Relaxed structures: amorphous SiO2/HfO2 with an oxide layer of 50% Sc and 50% Ti

Each slab has the added oxide between SiO2 below and HfO2 above. Learned potentials melted, quenched and relaxed it. DFT then relaxed only its middle, for up to 12 steps.

A slab (Hf24O110Sc4Si24Ti4), relaxed in r2SCAN:
166
Lattice="10.5 0 0 0 10.5 0 0 0 29" pbc="T T F"
O 9.397 2.346 5.267
O 0.727 4.237 5.3
O 8.346 4.826 5.274
O 1.41 1.772 5.736
Si 9.644 3.925 5.669
O 10.32 10.194 5.758
O 3.377 3.662 5.944
O 6.551 6.678 5.88
Si 10.37 1.303 6.053
Si 1.814 3.294 6.147
O 2.364 9.515 6.262
Si 7.235 5.285 6.39
O 6.019 4.172 6.535
O 4.699 8.564 6.486
Si 0.819 9.331 6.712
O 4.219 6.012 6.805
Si 4.443 4.417 6.928
Si 5.361 7.169 6.872
O 0.429 7.787 7.041
O 9.6 4.135 7.255
Si 3.451 9.07 7.39
O 9.992 1.498 7.634
O 1.483 3.366 7.745
O 7.773 5.666 7.9
O 2.749 7.837 8.227
O 0.869 9.965 8.212
Si 0.24 4.218 8.374
Si 1.226 7.245 8.389
O 5.928 7.349 8.4
O 4.053 10.207 8.393
O 4.112 3.984 8.453
O 0.948 5.666 8.485
Si 10.428 0.563 8.888
Si 7.421 6.88 8.925
O 8.287 8.228 9.039
O 9.088 0.096 9.598
O 6.561 3.978 9.622
O 9.606 4.099 9.642
O 6.523 10.024 9.659
Si 4.914 9.939 9.804
O 0.842 1.359 9.942
Si 4.957 4.273 9.852
O 0.735 7.74 9.858
Si 8.011 9.493 10.05
Si 8.057 4.477 10.213
O 7.761 6.098 10.31
O 4.603 5.79 10.389
O 4.586 8.5 10.499
O 4.508 0.662 10.748
O 4.367 3.273 10.963
O 1.998 9.719 11.048
Si 1.439 8.214 11.218
Si 1.348 0.685 11.333
Si 4.315 7.117 11.294
O 8.255 9.182 11.606
Si 4.021 1.874 11.665
O 8.057 3.894 11.7
O 2.686 7.223 11.708
O 2.426 1.73 11.914
O 0.104 0.455 12.309
O 0.409 8.084 12.467
O 5.17 7.014 12.666
O 4.727 1.797 13.096
Si 8.177 3.987 13.31
Hf 9.152 8.954 13.386
O 9.835 4.015 13.542
Sc 9.908 1.769 13.587
O 7.879 2.479 13.835
O 7.28 5.184 13.921
Sc 1.598 7.164 13.973
O 7.614 7.88 13.977
Ti 6.224 6.744 14.146
O 8.995 0.169 14.358
O 1.898 5.298 14.619
Si 4.517 1.635 14.678
O 0.963 2.196 14.772
O 2.859 8.221 14.808
O 10.384 7.77 15.021
O 3.43 0.525 15.18
O 4.901 5.595 15.245
O 5.905 1.27 15.324
O 3.751 2.944 15.283
Ti 0.253 3.931 15.265
Ti 3.346 4.71 15.671
Hf 7.78 1.395 15.772
O 5.515 7.886 15.751
O 9.311 2.93 15.935
O 9.752 5.392 16.008
Hf 3.73 9.222 16.27
Si 9.976 6.961 16.39
Hf 2.118 1.717 16.501
O 1.65 3.823 16.6
O 7.966 10.172 16.656
Ti 5.218 6.582 17.046
O 8.625 7.44 17.056
O 2.012 10.155 17.13
Sc 8.451 4.194 17.39
O 3.598 5.284 17.407
O 7.387 2.386 17.535
O 6.626 5.294 17.504
O 0.57 6.93 17.646
O 4.873 10.287 17.592
O 3.715 7.745 17.697
O 0.449 1.651 17.887
O 3.366 2.152 17.952
Hf 7.784 8.943 18.077
Sc 1.57 5.094 18.261
O 6.32 7.533 18.399
O 10.238 4.314 18.471
Hf 0.855 10.332 18.757
O 9.653 9.194 18.959
Si 5.285 10.353 19.123
O 6.904 10.47 19.196
Hf 7.034 2.261 19.522
O 7.994 4.032 19.452
Hf 6.73 5.681 19.515
O 5.473 3.799 19.639
Hf 0.043 2.713 19.653
Hf 3.707 2.902 19.7
O 1.891 3.745 19.728
Hf 10.438 7.435 19.669
Hf 3.44 7.709 19.723
O 1.659 8.793 19.708
O 5.023 1.257 20.009
O 4.608 9.231 20.009
O 8.86 1.536 20.093
O 1.66 6.347 20.058
O 8.63 6.57 20.066
O 1.464 1.132 20.163
O 4.902 6.311 20.189
O 3.379 2.429 21.794
O 6.879 2.431 21.795
O 10.373 2.433 21.797
O 3.378 7.681 21.806
O 6.88 7.683 21.808
O 10.371 7.685 21.809
O 3.381 5.156 21.998
O 6.882 5.156 22
O 10.381 5.158 22.002
O 3.38 10.402 21.992
O 6.881 10.403 21.995
O 10.38 10.405 21.995
Hf 1.63 1.019 22.278
Hf 5.132 1.018 22.278
Hf 8.63 1.021 22.28
Hf 1.63 6.271 22.292
Hf 5.133 6.27 22.291
Hf 8.63 6.274 22.295
Hf 3.381 3.68 23.381
Hf 6.882 3.68 23.383
Hf 10.381 3.682 23.384
Hf 3.38 8.936 23.387
Hf 6.88 8.936 23.389
Hf 10.379 8.938 23.39
O 1.629 2.388 23.748
O 5.13 2.387 23.75
O 8.629 2.388 23.755
O 1.634 4.828 23.814
O 5.131 4.827 23.813
O 8.632 4.829 23.816
O 1.628 7.642 23.762
O 5.129 7.641 23.763
O 8.628 7.642 23.77
O 1.631 10.083 23.809
O 5.129 10.083 23.809
O 8.631 10.085 23.812

A slab (Hf24O110Sc4Si24Ti4), relaxed in r2SCAN:
166
Lattice="10.5 0 0 0 10.5 0 0 0 29" pbc="T T F"
O 9.19 0.723 5.418
O 6.332 1.3 5.397
O 3.861 0.31 5.561
O 1.359 10.039 5.644
O 3.289 8.157 5.824
O 3.444 5.372 5.977
Si 7.74 1.018 6.171
Si 2.856 9.693 6.206
Si 10.483 0.13 6.289
Si 4.929 1.329 6.251
O 4.402 2.863 6.331
Si 3.821 6.833 6.603
O 5.456 6.79 6.62
Si 3.469 4.04 6.926
O 7.414 4.981 6.89
O 1.947 3.514 6.976
O 8.003 7.577 6.986
O 7.447 10.14 6.953
O 9.841 3.925 7.124
O 0.426 1.409 7.159
O 7.867 2.301 7.158
O 9.927 9.384 7.162
Si 6.879 6.454 7.315
Si 0.567 2.962 7.55
Si 8.284 3.799 7.586
Si 8.409 9.022 7.591
O 5.157 0.792 7.784
O 3.045 9.826 7.837
O 3.082 6.84 8.081
O 3.98 4.497 8.431
O 5.314 8.679 8.604
Si 4.472 10.071 8.61
O 6.716 6.516 8.934
O 0.556 2.949 9.168
O 8.104 3.951 9.178
Si 3.311 5.736 9.215
O 8.279 9.181 9.183
Si 5.701 7.523 9.714
O 1.973 5.373 10.013
O 4.349 0.202 10.084
O 3.152 2.548 10.089
O 5.731 2.575 10.095
O 4.387 6.506 10.171
Si 1.562 2.428 10.352
Si 7.149 3.326 10.366
Si 9.04 9.036 10.637
O 1.324 0.885 10.704
Si 4.45 1.731 10.703
O 0.158 9.196 10.701
O 8.119 2.163 10.917
O 5.839 8.171 11.143
O 8.774 7.58 11.253
O 6.834 4.537 11.401
Si 1.471 5.051 11.537
Si 1.301 9.996 11.542
O 8.47 10.175 11.623
O 1.244 3.411 11.655
O 0.078 5.767 11.818
O 2.553 8.944 11.774
Sc 4.083 7.598 12.013
Si 8.247 1.151 12.148
O 4.404 1.548 12.294
O 2.692 5.595 12.454
Si 9.483 6.777 12.478
Si 6.881 5.175 12.892
O 9.388 1.856 13.09
O 8.302 5.895 13.122
O 5.631 6.233 13.117
O 1.22 10.495 13.101
O 7.032 1.258 13.204
O 4.704 9.141 13.499
O 10.198 7.697 13.591
Sc 5.178 0.639 13.929
Ti 2.627 9.366 13.941
O 6.818 3.993 13.992
Sc 0.556 2.384 14.101
O 3.3 7.398 14.054
Ti 8.015 2.665 14.373
O 1.248 4.379 14.386
Ti 2.655 5.587 14.402
Ti 5.401 7.521 14.479
O 7.028 8.209 14.76
O 3.282 0.216 14.901
O 9.52 3.521 15.002
O 3.822 4.454 15.197
O 5.107 2.095 15.423
O 1.506 9.158 15.442
O 0.125 1.212 15.633
Hf 10.212 8.065 15.59
O 7.799 1.616 15.762
O 1.658 6.438 15.806
O 6.138 10.3 15.947
O 2.416 2.359 15.957
Si 3.892 3.025 15.963
O 5.229 6.656 15.993
O 8.866 9.447 15.971
O 9.43 6.327 16.058
Si 7.278 9.148 16.079
Hf 0.182 4.882 16.16
Hf 1.776 0.465 16.5
Hf 6.162 1.492 17.285
Hf 9.258 1.705 17.258
O 4.41 3.05 17.522
O 10.451 3.336 17.482
O 7.002 8.32 17.481
O 7.5 3.055 17.637
O 0.509 8.253 17.598
O 3.891 8.292 17.68
Hf 2.189 7.058 17.764
O 0.139 0.455 18.018
Hf 5.463 6.937 17.957
O 7.827 0.504 18.101
O 1.018 5.473 18.06
O 3.668 5.782 18.318
O 2.502 0.003 18.355
O 5.403 0.181 18.695
O 6.022 5.277 18.907
Hf 0.43 9.4 19.215
Hf 4.119 4.042 19.263
Hf 7.541 4.028 19.349
Hf 0.253 4.096 19.335
Hf 3.95 9.533 19.287
Sc 7.298 9.497 19.269
O 9.11 5.194 19.358
O 9.242 2.605 19.647
O 2.129 8.125 19.641
O 5.713 2.814 19.717
O 2.251 3.321 19.655
O 5.626 8.141 19.67
O 9.15 8.749 19.671
O 0.445 0.944 21.255
O 3.941 0.944 21.257
O 7.444 0.944 21.256
O 0.445 6.194 21.259
O 3.942 6.194 21.26
O 7.441 6.196 21.26
O 0.442 3.465 21.448
O 3.945 8.718 21.449
O 3.943 3.466 21.453
O 7.443 3.466 21.451
O 0.442 8.715 21.451
O 7.441 8.716 21.454
Hf 2.192 2.348 21.741
Hf 5.692 2.349 21.741
Hf 9.192 2.348 21.74
Hf 2.193 7.598 21.744
Hf 5.691 7.597 21.746
Hf 9.192 7.598 21.745
Hf 0.443 4.931 22.838
Hf 3.942 4.932 22.842
Hf 7.443 4.932 22.84
Hf 0.443 10.183 22.837
Hf 3.944 10.183 22.838
Hf 7.443 10.181 22.839
O 2.191 0.972 23.213
O 5.693 0.966 23.208
O 9.192 0.968 23.209
O 2.192 6.222 23.216
O 5.689 6.217 23.216
O 9.193 6.219 23.214
O 2.19 3.78 23.267
O 5.693 3.777 23.27
O 9.193 3.778 23.268
O 2.194 9.032 23.266
O 5.692 9.026 23.275
O 9.193 9.028 23.271

A slab (Hf24O110Sc4Si24Ti4), relaxed in r2SCAN:
166
Lattice="10.5 0 0 0 10.5 0 0 0 29" pbc="T T F"
O 3.067 4.83 5.367
O 4.667 7.1 5.435
O 5.625 4.54 5.487
O 2.52 8.545 5.562
O 5.421 1.825 5.747
O 1.335 2.779 5.776
O 0.708 10.421 5.819
Si 4.436 5.567 5.881
O 0.04 7.7 5.897
O 4.965 9.688 5.88
O 9.241 5.176 6.007
O 7.597 3.036 6.246
Si 4.02 8.399 6.171
O 3.071 0.876 6.268
Si 1.106 8.886 6.279
Si 1.522 1.25 6.382
Si 5.995 3.208 6.352
Si 2.011 4.146 6.409
Si 4.64 0.647 6.513
Si 10.241 6.297 6.675
O 1.077 5.396 6.863
Si 8.636 4.002 6.977
O 4.352 5.691 7.502
O 9.753 3.099 7.718
O 2.792 3.655 7.762
O 3.855 8.33 7.801
O 1.115 1.322 7.927
O 5.402 3.393 7.876
O 1.316 8.785 7.906
O 5.012 0.699 8.097
O 7.817 4.798 8.133
O 9.558 6.74 8.094
Si 4.153 4.334 8.361
Si 10.461 2.067 8.735
Si 2.661 8.774 8.823
Si 8.626 5.834 9.062
O 9.286 1.21 9.455
O 3.107 10.143 9.499
Si 4.562 0.329 9.648
O 7.768 6.934 9.835
O 4.235 4.544 9.943
O 0.721 2.833 9.968
O 2.326 7.729 9.99
O 9.405 4.927 10.134
O 5.788 9.911 10.23
O 4.201 1.292 10.93
Si 8.851 1.041 11.024
O 8.337 9.993 11.138
Si 1.377 7.782 11.307
Si 4.895 4.775 11.417
O 6.372 5.448 11.368
O 0.773 6.279 11.398
Si 7.408 6.636 11.372
Si 6.821 9.581 11.416
O 7.636 1.9 11.611
Si 0.687 2.668 11.578
Si 10.011 5.342 11.566
O 0.352 8.965 11.552
O 6.772 8.021 11.846
O 10.255 1.335 11.887
O 2.194 2.57 12.136
O 3.936 5.837 12.162
O 8.787 6.269 12.239
Si 3.273 1.347 12.328
O 5.121 3.463 12.254
O 10.45 3.961 12.285
O 2.364 7.905 12.582
O 2.378 0.126 12.89
O 6.306 10.152 12.899
Sc 6.192 2.056 13.006
Si 3.515 6.987 13.183
Sc 0.56 9.791 13.379
O 4.733 7.993 13.492
O 4.337 1.37 13.575
Si 5.973 8.905 13.961
O 10.258 8.079 14.279
O 9.399 0.266 14.421
O 7.927 5.202 14.401
O 2.864 6.319 14.516
O 7.26 8.062 14.473
Ti 8.967 6.765 14.587
O 7.174 2.3 14.844
Sc 3.367 0.163 15.029
O 0.018 5.785 15.135
O 1.998 9.182 15.062
O 4.966 3.823 15.239
O 5.489 9.503 15.411
Ti 8.441 1.116 15.562
O 2.088 1.434 15.621
Hf 6.821 4.315 15.671
Hf 1.281 7.516 15.703
Hf 3.681 5.071 15.961
O 5.68 6.215 16.086
O 9.451 2.433 16.293
Sc 0.224 4.119 16.252
O 8.501 7.128 16.344
O 2.171 3.858 16.407
Hf 6.493 7.909 16.52
O 2.831 6.841 16.945
O 8.226 0.352 17.412
O 3.817 0.558 17.43
O 7.692 4.709 17.417
Hf 2.208 1.803 17.512
O 0.444 8.179 17.471
O 0.322 5.524 17.722
O 0.664 0.464 17.803
O 4.253 4.956 17.91
O 0.469 2.941 18.148
O 5.012 8.415 18.051
Ti 9.562 1.631 18.184
Hf 9.404 7.026 18.198
O 7.503 8.059 18.332
Hf 3.799 6.9 18.621
Hf 4.157 10.031 19.085
O 8.638 2.76 19.188
O 2.713 3.218 19.178
O 2.668 8.501 19.232
Hf 0.847 9.511 19.196
O 5.809 3.05 19.306
Hf 7.418 4.302 19.316
Hf 0.938 4.493 19.318
Hf 7.854 9.774 19.27
Ti 4.357 4.03 19.502
O 9.6 8.457 19.596
O 6.028 0.104 19.694
O 9.518 0.434 19.744
O 2.413 0.473 19.749
O 9.351 5.561 19.74
O 5.751 5.669 19.786
O 2.469 5.762 19.786
O 0.695 4.484 21.407
O 4.192 4.482 21.408
O 7.691 4.483 21.406
O 0.693 9.734 21.405
O 4.192 9.732 21.406
O 7.693 9.733 21.404
O 0.695 1.761 21.6
O 4.194 1.76 21.601
O 7.693 1.76 21.599
O 0.694 7.01 21.6
O 4.193 7.009 21.603
O 7.694 7.009 21.599
Hf 2.443 0.647 21.89
Hf 5.943 0.647 21.889
Hf 9.444 0.647 21.888
Hf 2.443 5.896 21.892
Hf 5.943 5.896 21.891
Hf 9.444 5.896 21.891
Hf 0.694 3.232 22.989
Hf 4.194 3.232 22.991
Hf 7.694 3.232 22.99
Hf 0.694 8.483 22.99
Hf 4.195 8.482 22.991
Hf 7.694 8.482 22.987
O 2.444 2.085 23.414
O 5.944 2.086 23.414
O 9.443 2.085 23.413
O 2.441 4.527 23.366
O 5.943 4.528 23.366
O 9.443 4.526 23.363
O 2.443 7.336 23.416
O 5.945 7.337 23.413
O 9.444 7.335 23.415
O 2.441 9.777 23.364
O 5.944 9.778 23.363
O 9.442 9.776 23.361

A slab (Hf24O110Sc4Si24Ti4), relaxed in r2SCAN:
166
Lattice="10.5 0 0 0 10.5 0 0 0 29" pbc="T T F"
O 4.816 9.271 5.313
O 5.303 1.534 5.44
O 2.946 6.941 5.537
O 7.318 10.379 5.525
O 1.127 8.597 5.628
O 5.71 4.229 5.741
Si 5.718 0.02 5.887
O 1.994 0.681 5.957
O 5.503 6.865 6.021
Si 4.252 7.87 6.029
O 0.053 6.23 6.104
O 7.854 5.862 6.239
Si 1.434 7.113 6.222
O 9.991 10.393 6.231
Si 5.011 2.874 6.322
O 3.381 3.003 6.288
O 0.699 2.908 6.397
Si 8.499 0.38 6.537
O 8.59 2.023 6.514
Si 6.28 5.552 6.528
Si 1.025 9.971 6.456
Si 2.096 2.129 6.713
Si 9.253 5.872 7.072
Si 9.8 2.844 7.244
O 5.594 0.103 7.51
O 3.852 8.416 7.496
O 9.397 4.352 7.61
O 1.685 7.072 7.842
O 5.571 2.79 7.866
O 1.512 9.627 7.986
O 8.112 10.235 7.98
O 6.005 5.307 8.129
O 2.183 1.842 8.317
O 9.069 6.907 8.335
Si 2.499 8.381 8.378
O 10.091 1.973 8.581
Si 6.66 10.375 8.692
Si 5.738 3.947 9.005
O 6.126 8.99 9.339
Si 1.026 2.207 9.401
O 1.576 3.721 9.785
O 4.344 3.713 9.783
O 6.76 0.913 9.907
O 3.177 5.918 9.903
Si 8.866 7.013 9.954
O 2.755 8.43 9.965
O 6.899 3.822 10.144
Si 2.981 4.348 10.303
O 9.447 5.613 10.518
O 7.351 7.199 10.603
O 9.668 8.219 10.693
O 0.841 1.349 10.76
Si 6.212 8.337 10.798
Si 3.314 7.209 10.857
O 9.224 2.785 11.013
O 4.833 7.628 11.297
O 8.896 0.315 11.446
Si 7.296 0.564 11.409
Si 7.748 3.307 11.438
Si 10.012 1.511 11.706
O 6.485 9.651 11.84
O 2.986 4.31 11.927
Si 9.544 5.34 12.117
O 7.006 2.001 12.155
O 2.389 6.837 12.167
Si 9.883 8.303 12.334
O 8.177 4.5 12.488
O 0.499 4.705 12.464
Si 1.99 5.296 12.728
O 0.786 8.934 12.664
O 9.626 6.754 12.883
O 10.306 1.737 13.252
O 8.747 8.981 13.284
Sc 2.211 8.519 13.958
O 3.315 10.238 14.017
O 2.267 5.459 14.287
O 4.084 7.756 14.389
Sc 5.167 9.441 14.371
O 2.726 2.628 14.488
O 6.565 7.712 14.945
Ti 8.047 8.712 14.913
O 7.103 10.28 15.024
O 5.15 1.686 15.106
Sc 10.275 2.186 15.149
O 8.259 2.364 15.408
Ti 2.661 4.064 15.437
Hf 3.198 0.976 15.618
O 1.273 8.534 15.652
Ti 6.743 1.51 15.833
Sc 4.92 6.763 15.834
O 1.075 0.819 15.92
O 4.379 4.792 15.901
O 0.842 3.826 15.954
O 4.599 9.88 16.249
O 8.981 8.609 16.506
Hf 0.8 9.615 17.13
O 3.213 2.537 17.187
O 3.606 7.555 17.312
O 6.67 0.609 17.529
O 6.276 3.066 17.504
O 6.215 5.659 17.642
O 9.622 0.207 17.735
O 9.548 3.01 17.719
O 2.579 5.106 17.745
O 9.572 5.573 17.708
O 2.666 10.367 17.706
O 6.121 8.491 17.825
Hf 4.521 4.166 17.891
Hf 0.691 4.277 17.902
Ti 4.347 9.238 17.978
Hf 7.904 9.563 17.979
Hf 7.911 4.231 18.086
O 0.905 7.973 18.604
Hf 2.741 6.767 19.04
Hf 2.742 1.464 19.085
O 1.116 2.755 19.14
Hf 9.779 1.579 19.201
Hf 6.213 1.68 19.201
Hf 9.786 6.882 19.208
Hf 6.161 6.96 19.21
O 8.118 8.02 19.272
O 4.552 0.188 19.448
O 4.448 2.748 19.404
O 7.891 2.823 19.526
O 4.462 5.498 19.544
O 0.959 0.322 19.643
O 0.909 5.571 19.645
O 4.328 8.035 19.569
O 7.948 0.256 19.682
O 7.89 5.517 19.662
O 2.71 1.402 21.276
O 6.206 1.399 21.278
O 9.71 1.398 21.282
O 6.208 6.648 21.287
O 9.707 6.648 21.287
O 2.712 6.652 21.284
O 2.705 4.125 21.479
O 6.206 4.124 21.478
O 9.711 4.121 21.477
O 2.706 9.376 21.481
O 6.209 9.371 21.477
O 9.707 9.372 21.473
Hf 0.958 5.237 21.771
Hf 4.457 5.239 21.771
Hf 7.96 5.238 21.769
Hf 0.956 10.488 21.763
Hf 4.459 10.486 21.764
Hf 7.957 10.487 21.763
Hf 2.707 2.649 22.863
Hf 6.206 2.651 22.861
Hf 9.708 2.652 22.864
Hf 2.707 7.902 22.868
Hf 6.209 7.9 22.868
Hf 9.708 7.904 22.866
O 0.965 1.356 23.236
O 4.459 1.356 23.236
O 7.951 1.359 23.234
O 0.964 6.609 23.24
O 4.458 6.605 23.246
O 7.96 6.608 23.242
O 0.956 3.796 23.297
O 4.453 3.796 23.292
O 7.959 3.798 23.289
O 0.953 9.049 23.291
O 4.459 9.046 23.29
O 7.958 9.049 23.29

A slab (Hf24O110Sc4Si24Ti4), relaxed in r2SCAN:
166
Lattice="10.5 0 0 0 10.5 0 0 0 29" pbc="T T F"
O 3.835 1.949 5.348
O 5.42 7.312 5.347
O 4.566 9.791 5.43
O 7.179 9.641 5.508
O 4.214 4.76 5.595
O 2.009 0.063 5.782
O 0.617 8.298 5.839
O 9.753 10.49 5.84
O 2.869 7.014 5.886
Si 5.799 8.831 5.913
Si 3.579 0.453 5.991
O 0.619 5.64 5.974
Si 4.319 6.324 6.09
O 7.817 1.751 6.197
Si 3.627 3.347 6.194
Si 8.202 0.136 6.32
Si 0.658 9.84 6.336
O 2.006 3.444 6.372
Si 1.352 7.005 6.434
O 9.778 3.491 6.482
Si 0.667 4.243 6.804
Si 8.435 2.931 7.182
O 5.976 8.555 7.506
O 3.978 0.544 7.569
O 4.425 3.103 7.59
O 7.401 4.099 7.705
O 4.625 6.351 7.693
O 0.725 9.852 7.945
O 8.092 10.269 7.915
O 1.272 7.04 8.068
Si 4.677 1.736 8.428
O 0.771 4.534 8.403
O 8.822 2.155 8.549
Si 5.634 7.336 8.519
O 6.238 1.427 8.752
Si 1.181 8.522 8.915
Si 7.788 0.97 8.963
O 6.863 6.361 8.969
Si 7.615 4.962 9.065
O 9.134 5.457 9.213
O 3.711 1.859 9.71
O 2.59 8.733 9.709
Si 10.404 4.66 9.796
O 5.045 7.866 9.884
O 0.085 8.484 10.096
O 7.358 3.892 10.263
O 8.077 1.184 10.56
O 9.928 3.278 10.554
Si 3.908 8.677 10.659
Si 8.409 2.794 10.93
O 4.485 10.152 10.913
Si 4.031 1.19 11.134
O 0.401 5.524 11.093
O 5.288 2.059 11.627
Si 10.372 8.804 11.671
O 8.747 8.877 11.829
O 2.759 1.185 12.093
O 3.78 7.932 12.105
O 0.704 10.074 12.189
O 8.08 2.888 12.508
Si 10.247 6.072 12.493
O 8.62 6.389 12.556
O 0.386 7.572 12.632
O 6.368 7.83 12.846
Si 8.003 7.871 12.882
Ti 6.441 2.155 12.973
Si 1.688 0.506 13.088
O 2.485 3.868 13.2
Si 4.803 7.502 13.306
O 6.715 0.482 13.394
O 0.826 1.679 13.755
O 10.481 5.106 13.773
O 4.542 6.065 13.911
Ti 1.032 3.482 14.093
O 5.264 2.914 14.178
O 2.513 10.156 14.211
O 8.334 8.551 14.341
O 4.662 8.617 14.54
Sc 3.799 4.343 14.588
Sc 6.601 9.755 14.824
Si 3.654 9.731 15.283
O 4.814 0.36 15.538
O 9.821 3.122 15.515
O 10.248 10.387 15.64
O 1.874 3.913 15.655
Ti 5.452 2.237 15.987
Sc 9.866 5.241 16.011
O 0.628 6.977 15.984
Hf 9.76 8.462 15.967
O 7.649 0.308 16.082
O 8.487 6.775 16.149
Ti 9.551 1.474 16.207
O 6.972 3.154 16.18
O 4.198 3.384 16.447
O 3.017 9.19 16.654
O 0.495 1.637 17.551
O 3.161 5.38 17.647
Hf 2.247 3.514 17.727
O 0.644 5.101 17.716
O 6.15 8.678 17.72
O 8.654 8.809 17.67
O 8.612 4.958 17.752
Hf 1.794 6.89 17.821
O 0.702 8.743 17.801
O 5.882 1.598 17.875
O 3.025 1.657 17.874
O 8.523 1.755 17.86
O 6.083 5.304 17.855
Hf 7.438 6.884 17.919
Sc 1.991 10.467 18.02
Hf 7.327 10.46 18.106
Hf 7.259 3.477 18.163
O 3.496 7.277 19.062
Hf 4.606 5.358 19.205
Hf 4.49 1.692 19.337
Hf 4.837 8.721 19.328
Hf 9.976 1.729 19.362
O 3.563 3.578 19.357
Hf 9.924 5.072 19.367
O 8.81 6.926 19.395
Hf 9.934 8.749 19.363
O 3.556 10.278 19.351
O 8.777 10.445 19.558
O 0.854 3.4 19.667
O 8.77 3.408 19.699
O 0.844 6.877 19.669
O 6.008 3.439 19.766
O 6.039 6.978 19.78
O 6.078 10.448 19.787
O 0.804 10.487 19.767
O 4.92 1.706 21.429
O 10.175 1.69 21.43
O 4.924 5.196 21.429
O 10.179 5.193 21.431
O 4.922 8.693 21.422
O 10.172 8.699 21.425
O 2.199 1.7 21.628
O 7.449 1.699 21.624
O 2.202 5.197 21.625
O 7.454 5.194 21.618
O 2.199 8.698 21.617
O 7.446 8.695 21.628
Hf 1.086 3.448 21.916
Hf 6.333 3.448 21.914
Hf 1.086 6.948 21.909
Hf 6.335 6.943 21.91
Hf 1.084 10.447 21.911
Hf 6.336 10.448 21.91
Hf 3.67 1.699 23.015
Hf 8.92 1.695 23.012
Hf 3.671 5.198 23.014
Hf 8.919 5.194 23.012
Hf 3.67 8.697 23.005
Hf 8.922 8.695 23.01
O 7.772 3.448 23.44
O 10.213 3.443 23.386
O 2.522 3.451 23.445
O 4.964 3.451 23.389
O 4.964 6.948 23.381
O 7.773 6.941 23.438
O 2.523 6.951 23.435
O 10.213 6.95 23.378
O 2.523 10.446 23.436
O 4.962 10.449 23.377
O 7.773 10.448 23.438
O 10.213 10.443 23.384
